Relaxed structures from a DFT study of an adlayer of atomic C on Ru(0001)

They can include metastable forms and reference structures, such as a clean host or a free molecule. Learned potentials proposed many of the starting structures, and made any amorphous part.

A slab (C16Ru64), relaxed in rev-vdW-DF2 with the first 32 atoms held:
80
Lattice="10.8425 0 0 -5.4212 9.3898 0 0 0 22.5" pbc="T T F"
Ru 0 1.565 6
Ru 2.711 1.565 6
Ru 5.421 1.565 6
Ru 8.132 1.565 6
Ru -1.355 3.912 6
Ru 1.355 3.912 6
Ru 4.066 3.912 6
Ru 6.777 3.912 6
Ru -2.711 6.26 6
Ru 0 6.26 6
Ru 2.711 6.26 6
Ru 5.421 6.26 6
Ru -4.066 8.607 6
Ru -1.355 8.607 6
Ru 1.355 8.607 6
Ru 4.066 8.607 6
Ru 1.355 0.783 8.138
Ru 4.066 0.783 8.138
Ru 6.777 0.783 8.138
Ru 9.487 0.783 8.138
Ru 0 3.13 8.138
Ru 2.711 3.13 8.138
Ru 5.421 3.13 8.138
Ru 8.132 3.13 8.138
Ru -1.355 5.477 8.138
Ru 1.355 5.477 8.138
Ru 4.066 5.477 8.138
Ru 6.777 5.477 8.138
Ru -2.711 7.825 8.138
Ru 0 7.825 8.138
Ru 2.711 7.825 8.138
Ru 5.421 7.825 8.138
Ru -0.002 1.566 10.255
Ru 2.709 1.566 10.255
Ru 5.419 1.566 10.255
Ru 8.13 1.566 10.255
Ru -1.357 3.913 10.255
Ru 1.353 3.913 10.255
Ru 4.064 3.913 10.255
Ru 6.775 3.913 10.255
Ru -2.713 6.261 10.255
Ru -0.002 6.261 10.255
Ru 2.709 6.261 10.255
Ru 5.419 6.261 10.255
Ru -4.068 8.608 10.255
Ru -1.357 8.608 10.255
Ru 1.353 8.608 10.255
Ru 4.064 8.608 10.255
Ru 1.35 0.785 12.544
Ru 4.06 0.785 12.544
Ru 6.771 0.785 12.544
Ru 9.482 0.785 12.544
Ru -0.006 3.132 12.544
Ru 2.705 3.132 12.544
Ru 5.415 3.132 12.544
Ru 8.126 3.132 12.544
Ru -1.361 5.48 12.544
Ru 1.35 5.479 12.544
Ru 4.06 5.48 12.544
Ru 6.771 5.48 12.544
Ru -2.716 7.827 12.544
Ru -0.006 7.827 12.544
Ru 2.705 7.827 12.544
Ru 5.416 7.827 12.544
C -0.009 1.569 13.689
C 2.702 1.57 13.69
C 5.412 1.569 13.689
C 8.123 1.569 13.688
C -1.365 3.916 13.689
C 1.347 3.917 13.69
C 4.056 3.917 13.69
C 6.768 3.916 13.69
C -2.72 6.264 13.689
C -0.009 6.264 13.69
C 2.701 6.264 13.689
C 5.412 6.265 13.69
C -4.076 8.612 13.69
C -1.364 8.612 13.69
C 1.346 8.612 13.689
C 4.057 8.612 13.688

A slab (C16Ru64), relaxed in rev-vdW-DF2 with the first 32 atoms held:
80
Lattice="10.8425 0 0 -5.4212 9.3898 0 0 0 22.5" pbc="T T F"
Ru 0 1.565 6
Ru 2.711 1.565 6
Ru 5.421 1.565 6
Ru 8.132 1.565 6
Ru -1.355 3.912 6
Ru 1.355 3.912 6
Ru 4.066 3.912 6
Ru 6.777 3.912 6
Ru -2.711 6.26 6
Ru 0 6.26 6
Ru 2.711 6.26 6
Ru 5.421 6.26 6
Ru -4.066 8.607 6
Ru -1.355 8.607 6
Ru 1.355 8.607 6
Ru 4.066 8.607 6
Ru 1.355 0.783 8.138
Ru 4.066 0.783 8.138
Ru 6.777 0.783 8.138
Ru 9.487 0.783 8.138
Ru 0 3.13 8.138
Ru 2.711 3.13 8.138
Ru 5.421 3.13 8.138
Ru 8.132 3.13 8.138
Ru -1.355 5.477 8.138
Ru 1.355 5.477 8.138
Ru 4.066 5.477 8.138
Ru 6.777 5.477 8.138
Ru -2.711 7.825 8.138
Ru 0 7.825 8.138
Ru 2.711 7.825 8.138
Ru 5.421 7.825 8.138
Ru -0.002 1.566 10.219
Ru 2.709 1.566 10.219
Ru 5.42 1.566 10.219
Ru 8.13 1.566 10.219
Ru -1.357 3.913 10.219
Ru 1.354 3.913 10.219
Ru 4.064 3.913 10.219
Ru 6.775 3.913 10.219
Ru -2.712 6.261 10.219
Ru -0.002 6.261 10.219
Ru 2.709 6.261 10.219
Ru 5.419 6.261 10.219
Ru -4.068 8.608 10.219
Ru -1.357 8.608 10.219
Ru 1.354 8.608 10.219
Ru 4.064 8.608 10.219
Ru 1.349 0.788 12.6
Ru 4.06 0.788 12.599
Ru 6.77 0.788 12.599
Ru 9.481 0.788 12.599
Ru -0.006 3.135 12.599
Ru 2.704 3.135 12.599
Ru 5.415 3.135 12.599
Ru 8.125 3.135 12.599
Ru -1.362 5.483 12.6
Ru 1.349 5.483 12.599
Ru 4.06 5.483 12.6
Ru 6.77 5.483 12.599
Ru -2.717 7.83 12.6
Ru -0.006 7.83 12.6
Ru 2.704 7.83 12.6
Ru 5.415 7.83 12.599
C 2.707 0.003 13.741
C 5.418 0.003 13.74
C 8.128 0.003 13.74
C 10.839 0.003 13.74
C 1.352 2.351 13.741
C 4.062 2.351 13.74
C 6.773 2.35 13.74
C 9.484 2.351 13.74
C -0.003 4.698 13.74
C 2.707 4.698 13.74
C 5.418 4.698 13.74
C 8.128 4.698 13.74
C -1.359 7.046 13.741
C 1.352 7.045 13.74
C 4.062 7.046 13.741
C 6.773 7.045 13.74
